Relaxed crystal structures

LiF (R3m), relaxed in r2SCAN:
{"group": "R3m", "cell": {"a": 2.794, "c": 49.475}, "sites": [["Li", "3a", 0, 0, 0.3583], ["Li", "3a", 0, 0, 0.0716], ["Li", "3a", 0, 0, 0.7849], ["Li", "3a", 0, 0, 0.8334], ["Li", "3a", 0, 0, 0.2132], ["Li", "3a", 0, 0, 0.2616], ["Li", "3a", 0, 0, 0.3099], ["F", "3a", 0, 0, 0.0007], ["F", "3a", 0, 0, 0.7149], ["F", "3a", 0, 0, 0.4283], ["F", "3a", 0, 0, 0.1425], ["F", "3a", 0, 0, 0.5233], ["F", "3a", 0, 0, 0.9041], ["F", "3a", 0, 0, 0.6191]]}
